Relaxed structures: P-3m1 CaMg2N2(10-11) on R-3c Al2O3(01-12)

3 cells of CaMg2N2(10-11) on 3 of Al2O3(01-12), with [11-2-3] along [20-2-1]; the film is strained by +2.1% and −0.2% in the plane and −0.7% along its normal. The learned potential PET-MAD placed the film on the substrate, for up to three pairs of terminations. DFT then relaxed up to 6 Å on each side of the interface, with the rest of the substrate held and the rest of the film rigid, and the same atoms of each slab alone.

The interface (60 Al, 21 Ca, 42 Mg, 42 N and 90 O atoms), relaxed in r2SCAN+rVV10:
255
Lattice="4.7491 5.1145 0 -9.4981 5.1145 0 0 0 50.4" pbc="T T F"
O -1.608 1.017 7.632
O -5.515 3.575 7.634
O -0.766 3.575 7.634
O -6.357 6.132 7.632
O -1.608 6.132 7.632
O -5.515 8.689 7.634
Al -0.135 0.123 8.041
Al -2.239 2.68 8.041
Al -4.884 5.237 8.041
Al -0.135 5.237 8.041
Al -6.988 7.795 8.041
Al -2.239 7.795 8.041
O 0.93 1.597 8.547
O -3.304 4.154 8.547
O 1.445 4.154 8.547
O -3.819 6.712 8.547
O 0.93 6.712 8.547
O -3.304 9.268 8.547
Al -4.731 3.032 9.323
Al 0.019 3.032 9.323
Al -7.141 5.589 9.322
Al -2.392 5.589 9.322
Al 2.357 5.589 9.322
Al -4.731 8.146 9.323
O -1.639 2.291 9.771
O -5.484 4.849 9.772
O -0.735 4.849 9.772
O 4.014 4.849 9.772
O -6.388 7.406 9.771
O -1.639 7.406 9.771
O -4.013 3.118 11.049
O 0.736 3.118 11.049
O -7.86 5.676 11.048
O -3.111 5.676 11.048
O 1.638 5.676 11.048
O -4.013 8.232 11.049
Al -2.373 2.348 11.434
Al -4.75 4.905 11.435
Al -0.001 4.905 11.435
Al -7.122 7.462 11.434
Al -2.373 7.463 11.434
Al -4.75 10.02 11.435
O -0.92 1.233 12.142
O -6.203 3.791 12.142
O -1.454 3.791 12.142
O 3.295 3.791 12.142
O -5.669 6.348 12.142
O -0.92 6.348 12.142
Al -4.749 2.676 12.85
Al 0 2.676 12.85
Al -7.124 5.233 12.85
Al -2.375 5.233 12.85
Al 2.375 5.233 12.85
Al -4.749 7.79 12.85
O -3.102 1.909 13.205
O 1.647 1.909 13.205
O -4.022 4.466 13.205
O 0.727 4.466 13.205
O -3.102 7.023 13.205
O -4.022 9.58 13.205
O -0.727 2.763 14.55
O -6.396 5.32 14.55
O -1.647 5.32 14.55
O 3.102 5.32 14.55
O -5.476 7.878 14.55
O -0.727 7.878 14.55
Al -2.374 1.996 14.906
Al -4.749 4.553 14.906
Al 0 4.553 14.906
Al -7.124 7.11 14.906
Al -2.374 7.11 14.906
Al -4.749 9.668 14.906
O -3.295 3.438 15.614
O 1.454 3.438 15.614
O -8.578 5.995 15.614
O -3.829 5.995 15.614
O 0.92 5.995 15.614
O -3.295 8.553 15.614
Al 0 2.323 16.322
Al -7.124 4.881 16.322
Al -2.374 4.881 16.322
Al 2.374 4.881 16.322
Al -4.749 7.438 16.322
Al 0 7.438 16.322
O -1.647 1.556 16.677
O -5.476 4.113 16.677
O -0.727 4.113 16.677
O -6.396 6.671 16.677
O -1.647 6.671 16.677
O -5.476 9.228 16.677
O -4.022 2.411 18.022
O 0.727 2.411 18.022
O -7.851 4.968 18.022
O -3.102 4.968 18.022
O 1.647 4.968 18.022
O -4.022 7.525 18.022
Al -2.375 1.643 18.378
Al -4.749 4.201 18.378
Al 0 4.201 18.378
Al -7.124 6.758 18.378
Al -2.374 6.758 18.378
Al -4.749 9.315 18.378
O -0.922 0.528 19.078
O -1.452 3.092 19.056
O -5.67 5.639 19.066
O -0.918 5.638 19.08
O -6.208 8.206 19.069
O -1.454 8.194 19.08
Al -0.012 1.981 19.791
Al -7.127 4.523 19.768
Al -2.371 4.51 19.783
Al 2.376 4.543 19.809
Al -4.748 7.082 19.75
Al 0.015 7.06 19.805
O -4.008 3.731 20.189
O 0.755 3.77 20.19
O -7.869 6.315 20.169
O -3.111 6.3 20.158
O 1.657 6.319 20.202
O -4.032 8.885 20.152
O -0.706 2.09 21.433
O -6.41 4.574 21.426
O -5.53 7.168 21.388
O -1.624 4.582 21.465
O 3.074 4.621 21.514
O -0.698 7.103 21.492
Al -2.331 6.367 21.842
Al -4.805 8.99 21.831
Al -2.272 1.292 21.915
Al -4.778 3.738 21.887
Al 0.06 3.773 21.921
Al -7.176 6.431 21.864
O -3.325 7.782 22.522
O -3.857 5.2 22.603
O -8.582 5.245 22.69
O -3.29 2.675 22.792
O 1.497 2.726 22.757
O 0.935 5.273 22.846
Al -4.808 6.703 22.982
Al -2.268 4.137 23.147
Al -7.118 4.189 23.093
O -5.638 3.313 23.52
Al 2.458 4.271 23.504
O -6.332 5.903 23.512
O -1.479 0.875 23.594
O -0.711 3.367 23.605
O -1.773 5.827 23.635
Al -0.18 6.688 23.552
O -5.459 8.397 23.561
Al 0.146 1.705 23.688
Mg -2.692 1.538 25.077
Mg -4.817 9.584 25.078
Mg -6.011 3.277 25.392
N 0.745 1.297 25.534
N 2.491 4.409 25.497
Ca -6.395 7.142 25.473
Ca 0.101 4.232 25.585
N 0.01 6.725 25.564
N -3.302 8.322 25.724
Ca -2.962 5.853 25.788
N -2.029 3.262 26.208
N -5.249 4.989 26.294
Mg -7.413 4.924 26.724
Mg -0.799 1.715 26.821
Mg -3.956 3.287 26.791
Mg 2.539 4.408 27.555
Mg -0.478 6.249 27.695
Mg -3.802 7.88 27.705
N -2.537 6.268 28.346
N 0.593 4.53 28.38
N -5.797 7.953 28.401
Ca -1.821 3.79 28.598
Ca -5.08 5.415 28.57
Ca 1.354 2.031 28.742
N -1.12 1.193 28.757
N -4.336 2.844 28.793
N -7.567 4.638 28.783
Mg 1.586 6.284 29.367
Mg -1.642 8.008 29.359
Mg -4.847 9.71 29.368
Mg 0.408 4.167 30.456
Mg -2.758 5.872 30.456
Mg -5.925 7.577 30.456
N 1.545 2.479 31.092
N -1.621 4.184 31.092
N -4.787 5.889 31.092
Ca -0.927 1.647 31.28
Ca -4.093 3.352 31.28
Ca -7.259 5.057 31.28
N 1.348 5.93 31.469
N -1.818 7.635 31.469
N -4.984 9.34 31.469
Mg 2.486 4.243 32.104
Mg -0.68 5.948 32.104
Mg -3.846 7.653 32.104
Mg 1.347 2.102 33.161
Mg -1.819 3.807 33.161
Mg -4.985 5.511 33.161
N -0.682 2.119 33.797
N -3.848 3.824 33.797
N -7.014 5.529 33.797
Ca 1.596 6.402 33.985
Ca -1.57 8.107 33.985
Ca -4.736 9.811 33.985
N 2.288 3.865 34.174
N -0.878 5.57 34.174
N -4.044 7.275 34.174
Mg 0.259 3.883 34.809
Mg -2.907 5.587 34.809
Mg -6.073 7.292 34.809
Mg -0.879 1.742 35.867
Mg -4.045 3.446 35.867
Mg -7.211 5.151 35.867
N -2.908 1.759 36.503
N -6.074 3.464 36.503
N -9.24 5.168 36.503
Ca 2.535 4.337 36.691
Ca -0.631 6.041 36.691
Ca -3.797 7.746 36.691
N 0.061 3.505 36.88
N -3.105 5.21 36.88
N -6.271 6.914 36.88
Mg 1.199 1.817 37.515
Mg -1.967 3.522 37.515
Mg -5.133 5.227 37.515
Mg 1.641 6.484 38.561
Mg -1.525 8.189 38.561
Mg -4.691 9.894 38.561
N 2.778 4.797 39.16
N -0.388 6.502 39.16
N -3.554 8.207 39.16
Ca 0.297 3.946 39.38
Ca -2.869 5.651 39.38
Ca -6.035 7.356 39.38
N 0.997 1.42 39.599
N -2.169 3.125 39.599
N -5.335 4.83 39.599
Mg -1.034 1.436 40.234
Mg -4.2 3.141 40.234
Mg -7.366 4.845 40.234
Mg 2.555 4.368 41.196
Mg -0.611 6.073 41.196
Mg -3.777 7.777 41.196
N 0.534 4.401 41.83
N -2.632 6.106 41.83
N -5.798 7.811 41.83
Ca 1.274 1.937 42.158
Ca -1.892 3.642 42.158
Ca -5.059 5.346 42.158
N -1.266 0.978 42.281
N -4.432 2.683 42.281
N -7.598 4.388 42.281
Mg 1.454 6.117 42.796
Mg -1.712 7.822 42.796
Mg -4.878 9.526 42.796

The strained slab of P-3m1 CaMg2N2(10-11) alone (21 Ca, 42 Mg and 42 N atoms), relaxed in r2SCAN+rVV10:
105
Lattice="4.7491 5.1145 0 -9.4981 5.1145 0 0 0 30.72" pbc="T T F"
Mg 1.735 6.687 6.561
Mg -1.431 8.391 6.561
Mg -4.597 10.097 6.561
N 2.873 5.005 7.067
N -0.293 6.709 7.068
N -3.459 8.415 7.067
Ca 0.33 4.032 7.186
Ca -2.836 5.735 7.186
Ca -6.001 7.443 7.186
N 1.073 1.583 7.521
N -2.093 3.288 7.521
N -5.259 4.992 7.521
Mg -0.952 1.612 8.147
Mg -4.118 3.316 8.147
Mg -7.283 5.022 8.147
Mg 2.636 4.538 9.108
Mg -0.531 6.242 9.108
Mg -3.696 7.948 9.108
N 0.603 4.548 9.735
N -2.563 6.254 9.735
N -5.729 7.958 9.735
Ca 1.31 2.035 9.969
Ca -1.856 3.739 9.97
Ca -5.021 5.446 9.969
N -1.171 1.185 10.181
N -4.336 2.889 10.181
N -7.502 4.595 10.18
Mg 1.548 6.317 10.78
Mg -1.617 8.022 10.78
Mg -4.783 9.727 10.78
Mg 0.409 4.168 11.832
Mg -2.757 5.873 11.832
Mg -5.923 7.578 11.832
N 1.546 2.48 12.467
N -1.62 4.185 12.467
N -4.786 5.89 12.467
Ca -0.925 1.649 12.655
Ca -4.091 3.353 12.655
Ca -7.257 5.058 12.655
N 1.35 5.931 12.844
N -1.816 7.636 12.844
N -4.982 9.341 12.844
Mg 2.487 4.244 13.479
Mg -0.679 5.949 13.479
Mg -3.845 7.654 13.479
Mg 1.349 2.103 14.537
Mg -1.817 3.808 14.537
Mg -4.983 5.513 14.537
N -0.68 2.12 15.173
N -3.846 3.825 15.173
N -7.012 5.53 15.173
Ca 1.597 6.403 15.36
Ca -1.569 8.108 15.36
Ca -4.735 9.812 15.36
N 2.289 3.866 15.55
N -0.876 5.571 15.55
N -4.043 7.276 15.55
Mg 0.261 3.884 16.185
Mg -2.905 5.588 16.185
Mg -6.071 7.293 16.185
Mg -0.878 1.743 17.242
Mg -4.044 3.447 17.242
Mg -7.21 5.152 17.242
N -2.907 1.76 17.878
N -6.073 3.465 17.878
N -9.239 5.17 17.878
Ca 2.537 4.338 18.066
Ca -0.629 6.043 18.066
Ca -3.795 7.747 18.066
N 0.063 3.506 18.255
N -3.103 5.211 18.255
N -6.269 6.915 18.255
Mg 1.201 1.819 18.89
Mg -1.966 3.523 18.89
Mg -5.132 5.228 18.89
Mg 1.643 6.485 19.937
Mg -1.524 8.19 19.937
Mg -4.69 9.895 19.937
N 2.779 4.798 20.535
N -0.387 6.503 20.535
N -3.553 8.208 20.535
Ca 0.298 3.947 20.756
Ca -2.868 5.652 20.756
Ca -6.034 7.357 20.756
N 0.998 1.421 20.975
N -2.168 3.126 20.975
N -5.334 4.831 20.975
Mg -1.032 1.437 21.61
Mg -4.198 3.142 21.61
Mg -7.364 4.846 21.61
Mg 2.557 4.369 22.572
Mg -0.609 6.074 22.572
Mg -3.775 7.778 22.572
N 0.535 4.402 23.205
N -2.631 6.107 23.205
N -5.797 7.812 23.205
Ca 1.275 1.938 23.534
Ca -1.891 3.643 23.534
Ca -5.057 5.347 23.534
N -1.265 0.979 23.656
N -4.431 2.684 23.656
N -7.597 4.389 23.656
Mg 1.456 6.118 24.172
Mg -1.71 7.823 24.172
Mg -4.876 9.527 24.172
